Relaxed structures: Pm-3m ZrIr3(110) on Fd-3m La2Zr2O7(110)

4 cells of ZrIr3(110) on 1 of La2Zr2O7(110), with [001] along [1-10]; the film is strained by −3.3% and −3.3% in the plane and +2.3% along its normal. The learned potential PET-MAD placed the film on the substrate, for up to three pairs of terminations. DFT then relaxed up to 6 Å on each side of the interface, with the rest of the substrate held and the rest of the film rigid, and the same atoms of each slab alone.

The strained slab of Pm-3m ZrIr3(110) alone (60 Ir and 20 Zr atoms), relaxed in r2SCAN+rVV10:
80
Lattice="7.6252 0 0 0 10.7837 0 0 0 25.92" pbc="T T F"
Zr 1.906 1.807 6.646
Zr 5.718 1.807 6.646
Zr 1.906 7.199 6.646
Zr 5.718 7.199 6.646
Ir 1.906 4.503 6.728
Ir 5.718 4.503 6.728
Ir 1.906 9.895 6.728
Ir 5.718 9.895 6.728
Ir -0.001 0.447 7.969
Ir 3.812 0.447 7.969
Ir -0.001 3.166 7.968
Ir 3.812 3.166 7.968
Ir -0.001 5.839 7.969
Ir 3.812 5.839 7.969
Ir -0.001 8.558 7.968
Ir 3.812 8.558 7.968
Ir 1.906 1.806 9.379
Ir 5.718 1.806 9.379
Ir 1.906 7.198 9.379
Ir 5.718 7.198 9.379
Zr 1.906 4.503 9.509
Zr 5.718 4.503 9.509
Zr 1.906 9.894 9.509
Zr 5.718 9.894 9.509
Ir -0.001 0.465 10.89
Ir 3.812 0.465 10.89
Ir -0.001 3.148 10.89
Ir 3.812 3.148 10.89
Ir -0.001 5.857 10.89
Ir 3.812 5.857 10.89
Ir -0.001 8.54 10.89
Ir 3.812 8.54 10.89
Zr 1.906 1.806 12.306
Zr 5.718 1.806 12.306
Ir 1.905 4.502 12.305
Ir 5.718 4.502 12.305
Zr 1.906 7.198 12.306
Zr 5.718 7.198 12.306
Ir 1.905 9.894 12.305
Ir 5.718 9.894 12.305
Ir 3.812 0.458 13.733
Ir 7.624 0.458 13.733
Ir 3.812 3.156 13.729
Ir 7.624 3.156 13.729
Ir 3.812 5.85 13.733
Ir 7.624 5.85 13.733
Ir 3.812 8.547 13.729
Ir 7.624 8.547 13.729
Ir 1.907 1.807 15.135
Ir 5.719 1.807 15.135
Zr 1.905 4.504 15.137
Zr 5.718 4.504 15.137
Ir 1.907 7.199 15.135
Ir 5.719 7.199 15.135
Zr 1.905 9.896 15.137
Zr 5.718 9.896 15.137
Ir 3.812 0.462 16.558
Ir 7.624 0.462 16.558
Ir 0 3.151 16.559
Ir 3.813 3.151 16.559
Ir 3.812 5.854 16.558
Ir 7.624 5.854 16.558
Ir 0 8.543 16.559
Ir 3.813 8.543 16.559
Zr 1.907 1.808 17.982
Zr 5.719 1.808 17.982
Ir 1.909 4.504 18
Ir 5.721 4.504 18
Zr 1.907 7.2 17.982
Zr 5.719 7.2 17.982
Ir 1.909 9.896 18
Ir 5.721 9.896 18
Ir 0.003 0.441 19.275
Ir 3.815 0.441 19.275
Ir 0 3.175 19.272
Ir 3.812 3.175 19.272
Ir 0.003 5.833 19.275
Ir 3.815 5.833 19.275
Ir 0 8.566 19.272
Ir 3.812 8.566 19.272

The interface (60 Ir, 20 La, 70 O and 40 Zr atoms), relaxed in r2SCAN+rVV10:
190
Lattice="7.6252 0 0 0 10.7837 0 0 0 48" pbc="T T F"
O 1.7 8.136 7.053
O 5.925 8.134 7.058
La 3.809 9.623 7.281
Zr 0 9.255 7.378
O 1.493 0.008 7.605
O 6.132 0.007 7.604
O 3.814 0.68 8.926
O 0 2.134 9.147
O 3.813 5.228 9.136
La 1.927 6.744 9.058
La 5.697 6.744 9.053
O 3.81 8.34 9.092
Zr 1.81 1.202 9.222
Zr 5.815 1.199 9.221
O 0 5.549 9.205
O 0.003 8.571 9.211
O 2.254 2.711 10.598
O 5.368 2.712 10.594
O 1.597 10.747 10.744
O 6.027 10.748 10.745
Zr 3.811 4.118 10.904
La 7.624 4.053 10.899
La 3.812 9.314 11.134
Zr 0 9.361 11.125
O 2.242 5.39 11.408
O 5.381 5.387 11.413
O 1.597 8.108 11.386
O 6.028 8.105 11.382
O 3.813 0 12.944
La 1.906 1.348 12.944
La 5.719 1.348 12.944
O 0 2.696 12.944
O 3.813 3.158 12.944
O 0 5.854 12.944
Zr 1.906 6.74 12.944
Zr 5.719 6.74 12.944
O 3.813 7.626 12.944
O 0 10.322 12.944
O 2.233 5.392 14.523
O 5.392 5.392 14.523
O 1.579 8.088 14.523
O 6.046 8.088 14.523
La 0 4.044 14.85
Zr 3.813 4.044 14.85
Zr 0 9.436 14.85
La 3.813 9.436 14.85
O 1.579 0 15.177
O 6.046 0 15.177
O 2.233 2.696 15.177
O 5.392 2.696 15.177
O 3.813 0.462 16.756
Zr 1.906 1.348 16.756
Zr 5.719 1.348 16.756
O 0 2.234 16.756
O 3.813 4.93 16.756
O 0 5.392 16.756
La 1.906 6.74 16.756
La 5.719 6.74 16.756
O 3.813 8.088 16.756
O 0 8.55 16.756
O 1.579 0 18.336
O 6.046 0 18.336
O 2.233 2.696 18.336
O 5.392 2.696 18.336
La 0 4.044 18.663
Zr 3.813 4.044 18.663
Zr 0 9.436 18.663
La 3.813 9.436 18.663
O 2.233 5.392 18.989
O 5.392 5.392 18.989
O 1.579 8.088 18.989
O 6.046 8.088 18.989
O 3.813 0 20.569
La 1.906 1.348 20.569
La 5.719 1.348 20.569
O 0 2.696 20.569
O 3.813 3.158 20.569
O 0 5.854 20.569
Zr 1.906 6.74 20.569
Zr 5.719 6.74 20.569
O 3.813 7.626 20.569
O 0 10.322 20.569
O 2.232 5.368 22.105
O 5.393 5.368 22.104
O 1.574 8.077 22.159
O 6.05 8.077 22.159
Zr 0 9.365 22.441
La 3.812 9.35 22.42
La 0 4.051 22.589
Zr 3.812 4.11 22.577
O 1.614 10.777 22.773
O 6.01 10.777 22.772
O 2.254 2.714 22.933
O 5.371 2.714 22.933
Zr 1.835 1.246 24.28
Zr 5.789 1.245 24.279
O 0 5.523 24.29
O 3.812 8.202 24.346
O -0.001 2.101 24.351
O 3.813 5.157 24.35
La 1.956 6.671 24.393
La 5.67 6.673 24.392
O 7.624 8.848 24.381
O 3.812 0.589 24.47
O 1.528 0.136 26.051
O 6.095 0.136 26.051
La 3.811 9.631 26.212
O 1.708 8.148 26.27
O 5.915 8.148 26.27
Zr 7.624 9.387 26.333
Ir 1.823 0.18 28.176
Ir 5.798 0.181 28.176
Ir 1.913 2.867 28.299
Ir 5.708 2.867 28.3
Ir 1.912 5.473 28.322
Ir 5.708 5.473 28.321
Ir 1.882 8.168 28.269
Ir 5.739 8.168 28.27
Zr 3.81 1.461 29.584
Zr 7.623 1.483 29.64
Ir 7.623 4.172 29.644
Ir 3.81 9.561 29.561
Ir 7.623 9.554 29.608
Ir 3.81 4.168 29.666
Zr 3.81 6.867 29.655
Zr 7.623 6.861 29.662
Ir 1.91 0.129 31
Ir 5.711 0.129 31
Ir 1.912 2.82 31.043
Ir 5.708 2.82 31.043
Ir 1.91 8.222 31.038
Ir 5.711 8.222 31.038
Ir 1.908 5.517 31.06
Ir 5.712 5.517 31.06
Ir 3.81 1.465 32.45
Ir 7.623 1.463 32.461
Zr 3.81 4.171 32.501
Zr 7.623 4.171 32.489
Ir 3.81 6.884 32.472
Ir 7.623 6.89 32.474
Zr 3.81 9.571 32.467
Zr 7.623 9.571 32.464
Ir 1.904 0.131 33.89
Ir 5.717 0.131 33.89
Ir 1.904 2.825 33.894
Ir 5.717 2.825 33.894
Ir 1.904 5.523 33.89
Ir 5.717 5.523 33.89
Ir 1.904 8.217 33.894
Ir 5.717 8.217 33.894
Zr 3.811 1.477 35.318
Zr 7.623 1.477 35.318
Ir 3.81 4.174 35.317
Ir 7.623 4.174 35.317
Zr 3.811 6.869 35.318
Zr 7.623 6.869 35.318
Ir 3.81 9.566 35.317
Ir 7.623 9.566 35.317
Ir 1.904 0.138 36.73
Ir 5.717 0.138 36.73
Ir 1.904 2.817 36.727
Ir 5.717 2.817 36.727
Ir 1.904 5.529 36.73
Ir 5.717 5.529 36.73
Ir 1.904 8.209 36.727
Ir 5.717 8.209 36.727
Zr 3.812 4.174 38.138
Zr 7.624 4.174 38.138
Zr 3.812 9.565 38.138
Zr 7.624 9.565 38.138
Ir 3.811 1.477 38.209
Ir 7.624 1.477 38.209
Ir 3.811 6.869 38.209
Ir 7.624 6.869 38.209
Ir 1.904 0.131 39.62
Ir 5.717 0.131 39.62
Ir 1.905 2.821 39.623
Ir 5.718 2.821 39.623
Ir 1.904 5.523 39.62
Ir 5.717 5.523 39.62
Ir 1.905 8.213 39.623
Ir 5.718 8.213 39.623
Ir 3.811 4.17 40.88
Ir 7.624 4.17 40.88
Ir 3.811 9.562 40.88
Ir 7.624 9.562 40.88
Zr 0 1.478 40.974
Zr 3.813 1.478 40.974
Zr 0 6.869 40.974
Zr 3.813 6.869 40.974

The strained slab of Pm-3m ZrIr3(110) alone (60 Ir and 20 Zr atoms), relaxed in r2SCAN+rVV10:
80
Lattice="7.6252 0 0 0 10.7837 0 0 0 25.92" pbc="T T F"
Ir 1.901 0.158 6.612
Ir 5.713 0.158 6.612
Ir 1.901 2.874 6.612
Ir 5.713 2.874 6.612
Ir 1.901 5.55 6.612
Ir 5.713 5.55 6.612
Ir 1.901 8.265 6.612
Ir 5.713 8.265 6.612
Zr 3.807 1.516 7.913
Zr 7.62 1.516 7.913
Zr 3.807 6.908 7.913
Zr 7.62 6.907 7.913
Ir 3.807 4.211 7.957
Ir 7.62 4.211 7.957
Ir 3.807 9.603 7.957
Ir 7.62 9.603 7.957
Ir 1.901 0.167 9.347
Ir 5.713 0.167 9.347
Ir 1.901 2.864 9.347
Ir 5.713 2.864 9.347
Ir 1.901 5.559 9.347
Ir 5.713 5.559 9.347
Ir 1.901 8.256 9.347
Ir 5.713 8.256 9.347
Ir 3.807 1.516 10.768
Ir 7.62 1.516 10.768
Zr 3.807 4.211 10.793
Zr 7.62 4.211 10.793
Ir 3.807 6.907 10.768
Ir 7.62 6.907 10.768
Zr 3.807 9.603 10.793
Zr 7.62 9.603 10.793
Ir 1.901 0.168 12.19
Ir 5.713 0.168 12.19
Ir 1.901 2.862 12.194
Ir 5.713 2.862 12.194
Ir 1.901 5.56 12.19
Ir 5.713 5.56 12.19
Ir 1.901 8.254 12.194
Ir 5.713 8.254 12.194
Zr 3.808 1.514 13.617
Zr 7.62 1.514 13.617
Ir 3.807 4.211 13.617
Ir 7.62 4.211 13.617
Zr 3.808 6.906 13.617
Zr 7.62 6.906 13.617
Ir 3.807 9.603 13.617
Ir 7.62 9.603 13.617
Ir 1.901 0.175 15.03
Ir 5.713 0.175 15.03
Ir 1.901 2.854 15.026
Ir 5.713 2.854 15.026
Ir 1.901 5.567 15.03
Ir 5.713 5.567 15.03
Ir 1.901 8.246 15.026
Ir 5.713 8.246 15.026
Zr 3.808 4.211 16.438
Zr 7.621 4.211 16.438
Zr 3.808 9.603 16.438
Zr 7.621 9.603 16.438
Ir 3.808 1.514 16.509
Ir 7.62 1.514 16.509
Ir 3.808 6.906 16.509
Ir 7.62 6.906 16.509
Ir 1.901 0.168 17.921
Ir 5.713 0.168 17.921
Ir 1.902 2.858 17.923
Ir 5.714 2.858 17.923
Ir 1.901 5.56 17.921
Ir 5.713 5.56 17.921
Ir 1.902 8.25 17.923
Ir 5.714 8.25 17.923
Ir 3.808 4.208 19.18
Ir 7.621 4.208 19.18
Ir 3.808 9.6 19.18
Ir 7.621 9.6 19.18
Zr 3.81 1.515 19.274
Zr 7.622 1.515 19.274
Zr 3.81 6.907 19.274
Zr 7.622 6.907 19.274
